Relaxed surfaces of PAs3B4 (Pmn21)

Miller indices refer to the conventional cell with roughly a = 6.7 Å, b = 5.8 Å, c = 5.5 Å. A slab's termination, or an adsorbate's site, needn't be the most stable one. Unless it was free, the lattice is the bulk crystal's, which may come from another functional.

A (010) slab (12 As, 16 B and 4 P atoms), relaxed in r2SCAN:
32
Lattice="5.5044 0 0 0 6.6412 0 0 0 23.4448" pbc="T T F"
As 5.491 1.66 6.867
As 5.491 4.981 6.867
B 3.6 1.716 7.325
B 3.6 4.925 7.325
B 0.728 3.321 7.841
B 0.618 0 7.928
As 2.694 0 7.866
P 2.705 3.321 7.855
B 3.413 3.321 9.747
B 3.509 0 9.837
P 5.485 0 9.798
As 5.488 3.321 9.772
B 0.645 1.602 10.73
B 0.645 5.039 10.73
As 2.726 1.662 10.755
As 2.726 4.98 10.755
B 3.397 1.718 12.715
As 5.479 1.659 12.69
B 3.397 4.923 12.715
As 5.479 4.982 12.69
B 0.757 3.321 13.607
P 2.733 3.321 13.646
B 0.66 0 13.698
As 2.736 0 13.672
B 3.37 3.321 15.517
B 3.481 0 15.604
P 5.457 0 15.59
As 5.446 3.321 15.578
B 0.848 1.605 16.12
B 0.848 5.037 16.12
As 2.739 1.661 16.577
As 2.739 4.981 16.577

A (110) slab (18 As, 24 B and 6 P atoms), relaxed in r2SCAN:
48
Lattice="5.5044 0 0 0 8.7851 0 0 0 26.1626" pbc="T T F"
As 2.72 8.168 6.834
As 5.466 6.224 7.187
B 0.813 8.031 7.354
B 3.556 6.536 7.644
As 2.72 2.535 7.926
B 3.486 0.649 8.333
P 5.454 0.623 8.351
B 0.833 2.309 8.375
B 0.756 5.636 9.047
P 2.723 5.618 9.094
B 3.397 3.81 9.427
As 5.473 3.778 9.443
B 0.665 0.008 10.14
As 2.74 8.78 10.155
B 3.405 6.859 10.491
As 5.487 6.869 10.522
B 0.655 3.191 11.335
As 2.734 3.153 11.286
As 5.484 1.265 11.634
B 3.402 1.228 11.683
B 0.657 6.211 12.375
As 2.736 6.268 12.351
B 3.506 4.403 12.736
P 5.49 4.4 12.728
B 0.753 0.616 13.426
P 2.737 0.619 13.435
As 5.489 7.536 13.812
B 3.409 7.593 13.788
B 0.65 3.791 14.479
As 2.732 3.754 14.528
B 3.407 1.828 14.827
As 5.487 1.866 14.876
As 2.735 6.935 15.64
B 0.653 6.945 15.672
B 3.417 5.011 16.022
As 5.493 5.024 16.007
B 0.645 1.209 16.736
As 2.721 1.241 16.719
B 3.508 8.168 17.115
P 5.476 8.186 17.069
B 3.585 2.709 17.787
B 0.734 4.37 17.829
P 2.702 4.396 17.811
As 5.472 2.483 18.237
B 0.804 7.268 18.519
B 3.565 5.773 18.809
As 2.714 7.58 18.976
As 5.472 5.636 19.329

A (100) slab (12 As, 16 B and 4 P atoms), relaxed in r2SCAN with the first 16 atoms held:
32
Lattice="5.5044 0 0 0 5.7508 0 0 0 25.5607" pbc="T T F"
As 2.751 1.907 10.316
As 5.503 3.844 10.323
B 3.42 3.862 10.261
B 0.668 1.889 10.378
P 0.002 0.966 11.98
B 3.521 0.978 11.98
As 2.748 4.816 11.98
B 0.663 4.871 11.98
B 0.668 1.889 13.581
As 2.751 1.907 13.643
As 5.503 3.844 13.636
B 3.42 3.862 13.698
B 3.416 0.879 15.3
As 5.5 0.935 15.3
B 0.769 4.773 15.3
P 2.754 4.785 15.3
As 2.724 1.882 6.895
As 5.469 3.901 6.881
B 0.821 2.16 7.338
B 3.57 3.638 7.396
B 3.415 0.893 8.63
B 0.763 4.771 8.632
P 2.73 4.808 8.649
As 5.48 0.918 8.658
B 3.421 3.869 16.917
B 0.673 1.883 17.021
As 2.73 1.93 16.978
As 5.483 3.812 16.982
B 3.643 0.731 18.287
B 0.827 5.069 18.287
P 5.458 0.961 18.614
As 2.732 4.753 18.716

A (120) slab (24 As, 32 B and 8 P atoms), relaxed in r2SCAN:
64
Lattice="5.5044 0 0 0 14.474 0 0 0 25.299" pbc="T T F"
As 5.468 3.792 6.813
As 2.715 5.755 7.063
B 3.565 3.963 7.345
B 0.808 5.461 7.524
As 5.483 0.748 8.185
B 0.73 2.663 8.417
P 2.697 2.663 8.441
B 3.591 0.981 8.594
B 3.483 6.51 8.879
P 5.451 6.476 8.892
As 2.719 8.436 9.041
B 0.836 8.075 9.419
As 5.484 12.168 9.497
B 0.615 14.116 9.824
As 2.69 14.088 9.768
B 3.59 12.298 9.964
B 3.407 3.418 10.178
As 5.483 3.413 10.196
B 0.658 5.361 10.423
As 2.733 5.352 10.427
B 3.396 9.192 10.863
As 5.472 9.16 10.878
P 2.723 11.019 11.096
B 0.745 11.051 11.064
P 5.48 0.376 11.542
B 3.504 0.393 11.576
B 0.642 2.218 11.762
As 2.722 2.286 11.76
As 5.474 6.111 12.224
B 3.391 6.06 12.262
B 0.656 8.035 12.499
As 2.734 8.026 12.455
B 3.408 11.772 12.8
As 5.486 11.78 12.844
B 0.639 13.746 13.037
As 2.722 13.695 13.075
As 5.474 3.046 13.539
B 3.394 3.114 13.537
B 0.752 4.939 13.723
P 2.728 4.956 13.757
B 3.498 8.756 14.235
P 5.475 8.787 14.203
B 0.644 10.614 14.436
As 2.72 10.646 14.421
B 3.411 14.445 14.876
As 5.485 14.454 14.872
B 0.654 1.914 15.121
As 2.731 1.919 15.103
B 0.838 7.508 15.335
B 3.367 5.69 15.475
As 5.442 5.719 15.531
As 2.732 7.638 15.802
B 3.588 11.731 15.88
As 5.471 11.37 16.258
B 0.731 13.296 16.421
P 2.699 13.33 16.407
B 0.839 4.352 16.706
B 3.482 2.669 16.882
P 5.449 2.669 16.858
As 2.73 4.585 17.114
B 3.56 14.345 17.775
B 0.813 1.369 17.954
As 5.467 14.051 18.236
As 2.716 1.54 18.486
